Relaxed structures from a DFT study of an O vacancy near the interface of amorphous HfO2 on amorphous In2O3

They can include metastable forms and reference structures, such as a clean host or a free molecule. Learned potentials proposed many of the starting structures, and made any amorphous part.

A periodic cell (Hf40In52O157, charge +1, net moment 1 μB), relaxed in HSE06:
249
Lattice="11 0 0 0 11 0 0 0 26.2338" pbc="T T T"
O 7.859 3.579 0.005
O 10.877 9.391 0.065
O 9.433 6.95 0.191
Hf 7.717 8.051 0.233
O 5.776 9.398 0.311
Hf 5.605 5.472 0.388
O 1.005 0.776 0.499
O 3.913 6.432 0.501
In 9.739 0.106 0.609
In 1.87 5.668 0.72
O 7.683 0.848 0.774
O 2.652 3.613 0.908
O 10.861 4.592 0.9
O 2.725 9.79 1.048
In 0.756 2.709 1.26
In 4.106 8.319 1.321
In 5.724 0.297 1.418
O 3.799 1.255 1.555
O 6.628 6.99 1.619
O 8.733 9.26 1.679
O 9.906 1.833 1.858
O 1.721 7.415 2.014
In 10.889 8.423 2.029
In 7.975 2.776 2.051
O 5.412 4.681 2.236
In 2.123 0.148 2.469
In 4.191 3.04 2.566
O 6.092 2.019 2.72
O 8.328 4.641 3.021
In 10.366 5.158 3.033
O 1.546 5.007 3.056
O 1.378 1.996 3.185
O 0.322 10.158 3.229
O 5.778 10.25 3.275
In 6.699 5.926 3.428
O 4.308 7.803 3.359
In 7.581 9.226 3.38
O 10.307 7.153 3.633
In 2.495 6.773 3.843
In 10.398 1.435 3.912
O 8.393 2.041 4.091
O 7.518 7.537 4.437
O 10.578 3.572 4.465
O 2.813 10.724 4.474
In 6.572 1.022 4.558
O 3.754 2.845 4.563
In 1.705 3.689 4.696
In 4.398 9.306 4.88
O 8.01 10.473 4.931
In 1.036 9.815 5.343
O 6.415 5.252 5.374
O 2.986 5.394 5.4
O 2.34 8.14 5.445
In 8.48 3.634 5.482
In 9.292 7.352 5.552
O 10.657 0.468 5.701
O 5.131 0.208 5.918
In 3.194 1.159 6.049
O 6.635 2.648 6.026
In 4.776 4.111 5.954
O 9.42 5.397 6.055
O 1.65 2.637 6.49
O 10.535 8.803 6.453
O 4.924 8.28 6.662
In 8.995 10.304 6.701
In 6.317 6.614 7.029
In 3.01 6.815 7.093
O 7.971 7.944 7.194
O 1.932 10.94 7.341
O 4.193 2.577 7.362
O 9.547 2.93 7.404
In 0.241 1.473 7.526
In 5.988 1.465 7.617
In 10.613 4.823 7.626
O 4.632 5.468 7.617
O 1.674 5.085 8.025
O 7.409 10.88 7.991
In 5.855 9.432 8.269
O 10.162 10.891 8.393
In 2.842 3.501 8.618
O 7.511 5.173 8.592
O 10.375 6.702 8.606
O 1.968 7.714 8.629
In 0.246 8.912 8.631
O 4.622 0.09 8.766
O 6.106 7.557 9.112
In 8.371 7.123 9.18
In 2.587 0.189 9.438
O 1.453 2.042 9.358
O 6.547 2.431 9.411
In 8.58 3.346 9.35
O 10.49 4.229 9.703
In 1.085 6.108 9.827
O 9.495 8.858 9.848
In 5.949 4.627 9.894
In 8.629 10.774 10.002
O 4.014 4.064 10.202
O 1.334 9.847 10.331
O 6.525 9.961 10.441
In 5.566 0.855 10.619
O 9.271 1.743 10.633
In 0.305 2.854 11.075
O 3.603 0.906 11.196
O 7.732 4.184 11.237
In 5.653 7.903 11.159
O 3.512 7.347 11.262
O 7.876 7.265 11.26
O 1.623 4.759 11.458
O 0.443 7.158 11.508
O 5.695 5.819 11.646
In 9.626 8.242 11.91
In 1.968 8.605 11.858
In 3.654 5.328 11.97
O 8.807 10.236 12.134
O 6.612 1.133 12.347
In 8.171 2.54 12.397
In 7.637 5.75 12.706
O 1.086 1.769 12.754
O 10.173 3.687 12.769
In 3.167 2.019 12.859
In 0.196 5.518 12.989
O 5.708 8.709 13.109
O 4.323 3.653 13.152
In 6.987 10.29 13.248
O 0.101 9.046 13.34
O 9.454 6.726 13.444
O 3.032 9.079 13.548
In 10.068 10.778 13.72
O 9.204 1.616 13.99
O 7.105 3.407 14.134
O 3.954 6.075 14.175
O 1.403 4.141 14.287
Hf 0.116 2.666 14.515
O 3.652 0.96 14.567
O 6.702 5.94 14.551
Hf 4.43 8.101 14.715
O 8.715 9.333 14.705
Hf 5.33 4.296 14.805
O 0.78 6.545 14.765
In 2.17 10.456 14.792
O 6.845 0.352 15.133
O 0.444 0.57 15.113
Hf 10.423 7.985 15.189
Hf 2.384 5.528 15.539
Hf 7.901 2.227 15.618
O 9.625 3.614 15.635
O 6.132 8.397 15.749
O 1.135 8.914 15.757
O 3.524 3.86 15.933
O 3.794 9.767 16.076
Hf 4.866 0.62 16.207
O 5.852 2.604 16.265
O 9.177 6.513 16.281
O 3.286 7.232 16.32
Hf 7.095 6.816 16.413
Hf 8.022 10.064 16.526
O 9.103 0.811 16.566
O 0.873 2.458 16.567
O 5.646 5.349 16.688
O 9.966 9.316 16.928
Hf 9.351 4.717 17.279
Hf 0.056 0.815 17.407
O 1.703 5.077 17.391
Hf 2.23 8.573 17.389
O 7.986 3.228 17.474
O 6.2 10.709 17.474
O 3.598 1.167 17.625
Hf 2.519 3.144 17.648
O 7.722 8.362 17.747
O 1.441 10.439 17.929
Hf 6.184 3.984 17.996
O 0.631 7.5 18.128
O 7.588 5.607 18.228
O 4.349 3.429 18.569
O 10.567 4.445 18.788
Hf 9.895 8.609 18.845
O 8.44 10.36 18.831
O 1.452 1.705 18.953
O 10.04 1.557 19.056
Hf 6.525 9.676 19.139
O 3.147 9.072 19.202
Hf 2.878 0.171 19.389
Hf 1.167 5.829 19.363
O 5.785 7.856 19.409
O 3.091 6.296 19.581
O 2.087 3.906 19.655
O 8.995 7.185 19.899
O 4.941 10.756 19.916
O 6.091 4.446 20.078
Hf 0.195 2.939 20.152
Hf 7.097 6.384 20.199
O 10.45 9.888 20.287
Hf 8.927 0.569 20.457
Hf 4.051 3.654 20.538
Hf 3.973 7.683 20.523
O 7.196 1.776 20.633
O 0.436 7.417 20.634
O 3.596 1.694 20.828
O 7.168 10.22 21.081
O 0.227 4.884 21.204
O 1.881 10.73 21.225
O 8.378 5.114 21.273
O 9.571 2.453 21.38
O 5.43 6.63 21.488
Hf 5.616 0.756 21.558
Hf 9.855 6.499 21.836
Hf 0.805 9.066 21.756
Hf 7.41 3.477 21.852
O 3.15 4.681 21.998
O 7.766 7.56 22.019
O 1.032 2.468 22.053
O 5.349 2.828 22.146
O 2.728 8.062 22.06
O 9.31 0.101 22.414
O 9.981 8.477 22.659
O 4.246 10.885 22.731
Hf 2.466 1.046 22.799
Hf 8.032 9.527 22.91
Hf 1.28 4.421 23.052
O 6.412 4.769 23.198
O 0.668 6.437 23.165
Hf 10.21 1.779 23.32
Hf 6.399 6.794 23.351
O 6.764 0.298 23.542
O 8.198 2.749 23.53
Hf 4.397 4.388 23.634
O 6.138 8.824 23.644
O 0.806 0.552 23.828
O 3.009 2.783 23.813
O 9.266 6.182 23.886
O 4.485 6.434 23.915
O 1.099 8.964 23.872
Hf 2.56 7.259 24.03
O 10.792 3.617 24.218
O 2.493 5.168 24.507
Hf 4.997 10.26 24.549
Hf 10.446 7.783 24.696
O 3.141 0.42 24.829
O 8.579 8.961 24.83
O 3.455 8.886 24.95
O 9.32 1.057 25.038
Hf 7.422 1.745 25.104
O 6.81 6.559 25.378
O 5.001 3.872 25.536
In 9.418 4.809 25.489
Hf 1.716 10.15 25.493
O 5.487 1.076 25.6
O 1.185 7.138 25.618
In 3.6 2.211 25.822

A periodic cell (Hf80In104O315, charge +2), relaxed in HSE06:
499
Lattice="11 11 0 -11 11 0 0 0 26.2338" pbc="T T T"
O -3.158 14.615 0.018
O -0.106 20.437 0.033
O -0.112 9.482 0.051
Hf -3.243 8.112 0.24
Hf 7.731 8.08 0.245
Hf -5.444 5.511 0.325
O -1.494 7.051 0.256
O 5.79 9.416 0.343
O -5.154 9.46 0.27
O -1.467 18.124 0.28
O 0.023 15.558 0.388
Hf -5.332 16.456 0.413
O 3.954 6.405 0.507
O -9.939 11.742 0.524
In 1.896 5.646 0.645
In 9.763 11.117 0.607
In -1.144 11.255 0.631
O 1.046 11.89 0.563
In 1.82 16.689 0.594
O 3.888 17.478 0.564
O 7.713 11.83 0.731
O -0.093 4.581 0.834
O -3.254 11.895 0.785
O 2.675 3.583 0.9
O 2.75 14.686 1.006
O -8.207 9.649 1.104
O 2.715 9.828 1.064
In 4.073 8.332 1.22
In 0.772 2.69 1.254
In -6.663 8.31 1.44
In -5.238 11.32 1.396
In 5.739 11.344 1.423
In 0.785 13.936 1.449
O 6.711 6.939 1.626
O -7.198 12.213 1.553
O 3.823 12.317 1.629
O -4.49 7.198 1.661
O -2.271 9.285 1.715
O 8.686 9.337 1.673
O -1.094 1.846 1.869
O -1.054 12.963 1.918
In -0.229 19.279 1.925
O 1.664 7.399 1.958
In -0.165 8.419 1.969
In 7.986 13.837 2.005
In -3.025 13.804 2.07
O 5.611 15.642 2.106
O 1.527 18.171 2.129
O -5.585 15.677 2.268
In -8.895 11.096 2.436
In 2.157 11.201 2.482
In -6.807 14.021 2.534
O 6.165 13.053 2.63
O -4.915 13.006 2.713
In 4.236 14.128 2.707
O -2.604 4.758 2.781
O 0.984 15.675 2.887
O 1.553 4.982 2.979
In -0.604 5.207 2.982
O 0.31 21.044 3.107
O 1.358 1.96 3.18
O -5.282 10.185 3.219
O 0.303 10.183 3.186
O -2.748 15.603 3.192
O 4.274 7.777 3.273
O 5.767 10.316 3.327
O 1.407 12.959 3.331
In -4.27 5.887 3.368
O -6.762 7.709 3.442
In -3.486 9.145 3.365
In 7.614 9.325 3.396
In -4.371 16.982 3.491
O -0.704 7.191 3.646
In -0.808 16.301 3.652
O -0.986 18.377 3.712
In 2.467 6.749 3.763
In 2.456 17.536 3.846
In -0.655 1.554 3.938
In -0.631 12.407 3.939
O -2.66 12.934 4.079
O 8.338 13.178 4.12
O 3.498 15.608 4.165
O -0.413 3.639 4.436
O -3.534 7.469 4.452
O 7.254 7.688 4.487
O 2.824 10.611 4.513
O -8.29 10.681 4.497
In -4.48 11.948 4.537
O -7.266 13.803 4.523
In 1.702 3.671 4.631
In 6.431 12.11 4.581
O 4.413 13.163 4.657
In 1.609 14.653 4.674
In 4.443 9.22 4.797
O -0.54 14.403 4.804
In -6.707 9.257 4.896
O -3.038 10.39 4.929
O 7.992 10.598 4.951
In 0.887 20.668 5.12
In 0.977 9.734 5.22
O -4.429 5.078 5.347
O 2.956 5.363 5.333
O 2.176 8.033 5.383
O -4.705 16.263 5.426
O 2.358 19.113 5.4
In -2.65 14.572 5.457
In -2.567 3.673 5.578
In -1.746 7.343 5.56
O 1.228 16.638 5.55
In -1.955 18.511 5.643
O -0.28 0.497 5.66
O -0.296 11.44 5.716
O -1.773 16.474 5.719
In 4.876 14.896 5.81
O -5.935 11.226 5.884
In -6.306 15.065 5.92
In -7.87 12.109 6.048
O -4.412 13.609 6.019
O -1.532 5.398 6.054
In 3.289 12.008 6.117
O 5.205 10.876 6.188
O 6.744 13.516 6.217
O 1.66 2.628 6.424
O -0.513 8.817 6.446
O 1.814 13.579 6.444
O -0.573 19.904 6.461
O 4.747 8.079 6.569
O -5.936 8.418 6.615
In -1.972 10.368 6.663
In 9.023 10.54 6.695
In -4.838 6.626 6.914
In 2.905 6.796 7.022
O 4.322 16.563 7
In 2.541 17.686 7.006
In -0.244 15.89 7.057
In 6.158 6.495 7.181
O -3.094 7.84 7.173
O 7.743 7.945 7.22
O -1.409 2.927 7.416
O -6.84 13.532 7.361
O 4.267 13.543 7.428
O -1.362 14.067 7.432
O 1.979 10.947 7.467
O -9.081 10.957 7.502
In 0.326 12.513 7.507
In 0.326 1.527 7.553
In -0.378 4.828 7.633
In -5.039 12.453 7.631
O 4.442 5.348 7.656
In 6.02 12.441 7.806
In 5.746 9.452 7.922
O -3.553 10.907 7.943
O 1.661 5.102 8.011
O 7.435 10.829 8.104
O 1.623 15.978 8.124
In -5.061 9.401 8.253
O -0.828 17.467 8.323
O -0.802 10.957 8.371
O 10.163 11.022 8.418
In 2.963 3.636 8.627
O -3.498 5.078 8.596
O -0.641 6.685 8.6
O 1.936 7.739 8.598
In 0.277 8.988 8.617
In 2.897 14.488 8.634
O -3.626 16.21 8.628
O 1.722 18.659 8.607
In 0.359 20.19 8.608
O -6.3 11.079 8.796
O 4.68 11.043 8.946
In -2.652 7.078 9.12
O -4.938 7.466 9.072
O 5.981 7.748 9.084
In -2.64 18.159 9.118
In -2.326 14.471 9.326
O 1.55 2.147 9.366
In -2.36 3.323 9.373
O 1.464 13.078 9.366
O -4.389 13.413 9.417
In 2.613 11.234 9.532
In -8.316 11.305 9.5
O 6.589 13.403 9.572
O -0.475 4.233 9.71
In 0.748 17.004 9.741
In 1.074 6.147 9.816
O -1.499 8.867 9.764
O -1.412 19.845 9.762
O -0.541 15.308 9.934
In -2.317 10.808 9.957
In 8.619 10.758 10.039
O 4.093 15.263 10.084
In -5.005 15.514 10.054
In 6.085 15.586 10.059
O -6.953 15.028 10.305
O -9.568 9.924 10.358
O -4.38 9.908 10.363
O 1.339 9.882 10.385
O -1.686 1.741 10.647
In -5.326 11.794 10.643
O -1.701 12.778 10.614
O 6.599 10.033 10.814
In 5.543 11.871 10.795
In 0.393 2.902 11.082
In 5.64 7.98 11.132
In 0.307 13.842 11.092
O -3.084 7.257 11.211
In -5.278 7.908 11.152
O -7.278 11.923 11.233
O -3.076 18.293 11.186
O -3.155 4.224 11.282
O -7.392 7.398 11.253
O 3.509 7.379 11.265
O 3.556 12.116 11.259
O -3.241 15.2 11.277
O 1.655 4.817 11.448
O 0.455 7.184 11.497
O 1.671 15.705 11.493
O 0.476 18.13 11.455
O -5.248 5.834 11.727
O 5.72 5.888 11.652
In -1.344 8.258 11.846
In 2.015 19.577 11.816
In 1.979 8.618 11.907
In 3.672 16.373 11.919
In -1.312 19.242 11.866
In 3.677 5.385 12.013
O 8.936 10.24 12.123
O -2.067 10.26 12.071
O -4.262 12.063 12.349
In -2.78 13.551 12.42
In 8.263 13.558 12.417
O 6.663 12.223 12.459
O 1.179 1.812 12.741
In -3.301 5.793 12.742
O 0.943 12.587 12.737
In -3.353 16.828 12.696
O -0.76 3.702 12.771
O -0.792 14.666 12.845
In -7.75 13.044 12.876
In 0.233 16.48 12.947
In 0.228 5.548 12.998
In 3.043 13.174 12.988
O -5.191 8.739 13.104
O 5.768 8.653 13.143
In 7.032 10.278 13.133
O 4.392 14.683 13.106
O -6.612 14.689 13.156
O 0.166 9.087 13.306
In -3.819 10.258 13.335
O 0.166 20.009 13.315
O -1.508 6.78 13.421
In -0.589 10.988 13.356
O -1.508 17.727 13.4
O -7.914 9.054 13.522
O 3.095 9.129 13.554
In 10.125 10.749 13.751
O -1.768 12.573 14.005
O 9.291 12.616 13.993
O -3.87 14.392 14.142
O 3.989 17.078 14.15
O 3.978 6.104 14.174
O 7.201 14.474 14.151
O 1.551 14.97 14.229
O 1.45 4.174 14.28
Hf 0.188 2.67 14.508
O -4.275 6.001 14.553
O -7.302 11.958 14.569
O 3.654 12.024 14.589
Hf 0.104 13.667 14.595
O -4.255 16.94 14.561
O 0.81 6.592 14.746
Hf -6.501 8.089 14.681
Hf 4.485 8.13 14.725
O -2.263 9.338 14.699
O 8.778 9.301 14.685
O 0.787 17.426 14.744
In -8.774 10.426 14.768
In 2.235 10.479 14.845
Hf -5.625 15.304 14.825
Hf 5.391 15.319 14.777
O 0.519 0.559 15.094
O 6.909 11.337 15.112
O 0.483 11.579 15.129
Hf -0.55 8.075 15.153
O -4.119 11.375 15.161
Hf -0.538 18.949 15.165
Hf 2.409 5.561 15.538
Hf 2.443 16.503 15.517
O -1.3 3.62 15.628
Hf -3.078 13.222 15.629
Hf 7.962 13.225 15.604
O -1.355 14.631 15.651
O 1.179 19.857 15.721
O -4.843 8.414 15.775
O 6.192 8.406 15.77
O 1.19 8.924 15.756
O 3.559 3.89 15.933
O 3.597 14.86 15.92
O -7.174 9.759 16.068
O 3.874 9.787 16.066
Hf -6.096 11.611 16.208
Hf 4.934 11.644 16.191
O 5.915 13.607 16.244
O -1.775 6.542 16.262
O 3.332 7.246 16.333
O -5.119 13.617 16.279
O -1.785 17.506 16.276
O 3.327 18.212 16.291
Hf -3.854 6.842 16.421
Hf -3.863 17.819 16.425
O 0.936 2.455 16.547
Hf -2.914 10.092 16.517
Hf 8.062 10.054 16.498
O 9.161 11.799 16.547
O -1.865 11.847 16.6
O 0.885 13.474 16.602
O -5.293 5.354 16.674
O -5.312 16.361 16.703
O -0.967 9.376 16.928
O -0.993 20.29 16.902
Hf -1.592 4.739 17.255
Hf -1.623 15.725 17.304
Hf 0.11 0.821 17.397
O 1.729 5.091 17.387
Hf 2.258 8.564 17.405
Hf 0.089 11.796 17.407
O 1.764 16.073 17.372
Hf 2.279 19.561 17.366
O -2.955 3.243 17.45
O -4.758 10.709 17.477
O 6.254 10.725 17.467
O -2.983 14.234 17.49
Hf 2.563 3.161 17.643
O -7.355 12.179 17.625
O 3.66 12.178 17.619
Hf 2.574 14.138 17.645
O -3.2 8.382 17.745
O 7.775 8.362 17.754
O -9.511 10.435 17.893
O 1.511 10.447 17.911
Hf -4.778 14.994 18.012
Hf 6.243 14.995 17.982
O 0.659 7.511 18.137
O 0.677 18.498 18.127
O -3.358 5.619 18.226
O -3.368 16.616 18.245
O 4.406 14.444 18.555
O -6.616 14.451 18.573
O -0.397 4.454 18.78
Hf -1.08 8.622 18.836
O -2.522 10.377 18.834
O 8.487 10.364 18.815
O -0.383 15.46 18.786
Hf -1.073 19.613 18.828
O 1.493 1.708 18.938
O -0.916 1.559 19.04
O 1.505 12.702 18.951
Hf -4.431 9.677 19.132
Hf 6.568 9.682 19.127
O -0.909 12.558 19.057
O -7.814 9.066 19.183
O 3.182 9.075 19.206
Hf 1.196 5.838 19.371
O -5.159 7.847 19.395
O 5.823 7.862 19.406
Hf -8.082 11.17 19.372
Hf 2.927 11.177 19.384
Hf 1.217 16.837 19.359
O 3.122 6.306 19.587
O 2.139 14.907 19.639
O 3.147 17.292 19.574
O 2.121 3.915 19.651
O -1.963 7.196 19.906
O -6.028 10.743 19.908
O 4.98 10.75 19.913
O -1.962 18.198 19.911
Hf 0.232 2.943 20.139
Hf 0.247 13.939 20.14
O -4.872 15.461 20.091
O 6.14 15.46 20.072
Hf -3.857 6.387 20.211
Hf -3.864 17.404 20.216
O -0.506 9.896 20.273
O -0.505 20.896 20.266
Hf -2.046 11.589 20.449
Hf 8.963 11.574 20.441
Hf -6.973 7.687 20.509
Hf 4.01 7.693 20.525
Hf -6.918 14.667 20.543
Hf 4.101 14.667 20.523
O 0.479 7.427 20.644
O -3.776 12.794 20.631
O 7.226 12.781 20.618
O 0.483 18.417 20.642
O -7.345 12.701 20.798
O 3.659 12.704 20.815
O -3.808 10.233 21.076
O 7.204 10.227 21.067
O 0.262 4.897 21.197
O -9.071 10.741 21.209
O 1.926 10.746 21.225
O 0.289 15.902 21.188
O -2.573 5.124 21.288
O -2.582 16.129 21.293
O -1.393 2.458 21.357
O -1.394 13.462 21.363
O 5.464 6.646 21.493
O -5.521 6.653 21.512
Hf -5.368 11.774 21.535
Hf 5.652 11.763 21.549
Hf 0.844 20.083 21.738
Hf -1.101 6.521 21.842
Hf 0.844 9.088 21.751
Hf 7.455 14.479 21.84
Hf -1.102 17.515 21.846
Hf -3.569 14.496 21.852
O 1.081 2.485 22.031
O 3.183 4.695 22.009
O -3.182 7.563 22.027
O 1.098 13.46 22.006
O 3.211 15.708 21.986
O -3.207 18.574 22.025
O 2.779 19.061 22.039
O 2.767 8.085 22.064
O -5.624 13.845 22.15
O 5.387 13.841 22.145
O -1.659 11.104 22.396
O 9.335 11.107 22.396
O -0.98 8.5 22.663
O -6.716 10.921 22.735
O 4.274 10.908 22.74
O -0.986 19.495 22.653
Hf -8.52 12.044 22.809
Hf 2.51 12.075 22.802
Hf -2.941 9.538 22.899
Hf 8.058 9.54 22.906
Hf 1.313 4.434 23.039
Hf 1.331 15.435 23.02
O -4.534 4.772 23.201
O 0.701 6.453 23.161
O -4.564 15.789 23.208
O 0.68 17.446 23.197
Hf -0.759 1.78 23.308
Hf -0.75 12.775 23.286
Hf -4.53 6.791 23.379
Hf 6.421 6.818 23.365
O 6.784 11.305 23.532
O 8.232 13.736 23.502
O -2.783 13.782 23.539
O -4.826 8.824 23.63
O -4.186 11.306 23.554
Hf 4.445 15.383 23.621
O 6.152 8.844 23.651
Hf -6.573 15.399 23.651
O -10.175 11.576 23.806
O 0.849 11.58 23.836
O -7.961 13.784 23.815
O 3.018 13.816 23.825
O 1.154 20.003 23.826
O -1.704 6.222 23.92
O 4.501 6.451 23.912
O 1.139 9.003 23.875
O -1.731 17.235 23.921
Hf 2.587 7.289 24.026
O -0.228 14.629 24.008
O 4.566 17.417 23.99
Hf 2.621 18.285 24.001
O -0.18 3.63 24.183
O 2.506 5.183 24.526
Hf -5.959 10.271 24.537
O 2.515 16.21 24.503
Hf 5.027 10.302 24.554
Hf -0.521 7.831 24.704
Hf -0.52 18.834 24.697
O -2.405 8.979 24.823
O 8.591 8.975 24.819
O -7.463 8.89 24.895
O -7.848 11.389 24.855
O 3.175 11.463 24.851
O 3.479 8.907 24.994
O -1.631 12.108 25.033
O 9.367 12.074 25.028
Hf 7.456 12.747 25.098
Hf -3.548 12.751 25.1
In -1.567 15.707 25.335
O -4.11 6.56 25.426
O -4.167 17.579 25.388
In -1.542 4.798 25.457
Hf -9.204 10.042 25.548
Hf 1.731 10.216 25.505
O -5.986 14.878 25.549
O 5.012 14.883 25.52
O 1.211 7.176 25.605
O -5.484 12.104 25.597
O 5.503 12.101 25.605
O 1.298 18.344 25.617
In -7.388 13.19 25.813
In 3.585 13.255 25.896
O -3.07 3.55 26.171
